Relaxed surfaces of MnIr5Co2 (Amm2)

Miller indices refer to the conventional cell with roughly a = 4.3 Å, b = 5.3 Å, c = 9.2 Å. A slab's termination, or an adsorbate's site, needn't be the most stable one. Unless it was free, the lattice is the bulk crystal's, which may come from another functional.

A (100) slab with N added as an adsorbate (Co8Ir20Mn4N, net moment 0.9 μB), relaxed in RPBE with the first 16 atoms held:
33
Lattice="5.4407 0 0 0 9.3101 0 0 0 20.7842" pbc="T T F"
Mn 0 0.007 5.829
Mn 2.72 4.662 5.829
Ir 1.377 2.345 5.948
Ir 4.064 2.345 5.948
Ir 0 4.621 5.925
Ir 1.343 7 5.948
Ir 4.097 7 5.948
Ir 2.72 9.276 5.925
Ir 1.346 0.752 8.065
Ir 4.095 0.752 8.065
Co 0 3.103 8.065
Co 2.72 3.118 8.065
Ir 1.375 5.408 8.065
Ir 4.066 5.408 8.065
Co 0 7.773 8.065
Co 2.72 7.758 8.065
Ir 1.378 2.354 10.215
Ir 4.063 2.354 10.215
Ir 0 4.631 10.228
Mn 2.721 4.636 10.159
Ir 1.359 6.992 10.226
Ir 4.081 6.992 10.225
Mn 0 9.287 10.195
Ir 2.72 9.272 10.199
Ir 1.333 0.724 12.319
Ir 4.107 0.724 12.318
Co 5.44 2.997 12.283
Co 5.438 7.738 12.333
Co 2.722 7.805 12.298
Co 2.722 3.022 12.376
Ir 1.329 5.415 12.398
Ir 4.109 5.414 12.399
N 2.718 4.554 13.408

A (100) slab with O added as an adsorbate (Co8Ir20Mn4O, net moment 0.5 μB), relaxed in RPBE with the first 16 atoms held:
33
Lattice="5.4407 0 0 0 9.3101 0 0 0 20.7842" pbc="T T F"
Mn 0 0.007 5.829
Mn 2.72 4.662 5.829
Ir 1.377 2.345 5.948
Ir 4.064 2.345 5.948
Ir 0 4.621 5.925
Ir 1.343 7 5.948
Ir 4.097 7 5.948
Ir 2.72 9.276 5.925
Ir 1.346 0.752 8.065
Ir 4.095 0.752 8.065
Co 0 3.103 8.065
Co 2.72 3.118 8.065
Ir 1.375 5.408 8.065
Ir 4.066 5.408 8.065
Co 0 7.773 8.065
Co 2.72 7.758 8.065
Ir 1.358 2.338 10.213
Ir 4.072 2.348 10.2
Mn 2.715 4.635 10.188
Ir 5.438 4.617 10.197
Ir 1.359 6.996 10.223
Ir 2.707 9.271 10.221
Mn 5.438 9.291 10.191
Ir 4.082 7.005 10.256
Ir 4.099 0.784 12.315
Co 2.705 3.048 12.31
Co 0.009 3.062 12.284
Ir 1.386 5.304 12.317
Ir 4.055 5.355 12.322
Ir 1.337 0.782 12.401
Co 2.772 7.682 12.381
Co 5.38 7.674 12.409
O 1.344 8.39 13.466

A (100) slab with O added as an adsorbate (Co8Ir20Mn4O), relaxed in RPBE with the first 16 atoms held:
33
Lattice="5.4407 0 0 0 9.3101 0 0 0 20.7842" pbc="T T F"
Ir 1.338 0.74 5.948
Ir 4.103 0.74 5.948
Ir 1.382 5.395 5.948
Ir 4.058 5.395 5.948
Co 0 3.095 5.978
Co 2.72 3.097 5.958
Co 0 7.753 5.958
Co 2.72 7.75 5.978
Mn 0 0.002 8.065
Ir 1.36 2.357 8.065
Ir 4.081 2.357 8.065
Ir 0 4.624 8.065
Mn 2.72 4.657 8.065
Ir 1.361 7.013 8.065
Ir 4.08 7.013 8.065
Ir 2.72 9.279 8.065
Ir 1.357 0.775 10.228
Ir 4.084 0.775 10.228
Co 0 3.09 10.237
Co 2.72 3.133 10.165
Ir 1.37 5.412 10.209
Ir 4.07 5.412 10.209
Co 0 7.794 10.177
Co 2.72 7.77 10.221
Ir 0 4.686 12.33
Ir 1.338 7.018 12.315
Ir 4.103 7.018 12.315
Mn 0 0.012 12.43
Ir 1.291 2.314 12.41
Ir 4.15 2.314 12.41
Ir 2.72 9.251 12.353
Mn 2.72 4.705 12.483
O 2.72 3.132 13.6
